Relaxed surfaces of BaS (Fm-3m)

Miller indices refer to the conventional cell with roughly a = 6.4 Å. A slab's termination, or an adsorbate's site, needn't be the most stable one. Unless it was free, the lattice is the bulk crystal's, which may come from another functional.

A (100) slab (5 Ba and 5 S atoms), relaxed in r2SCAN+rVV10:
10
Lattice="4.5199 0 0 0 4.5199 0 0 0 28.5842" pbc="T T F"
S 0 0 7.953
Ba 2.26 2.26 7.953
Ba 0 0 11.094
S 2.26 2.26 11.083
S 0 0 14.292
Ba 2.26 2.26 14.292
Ba 0 0 17.491
S 2.26 2.26 17.501
S 0 0 20.631
Ba 2.26 2.26 20.631
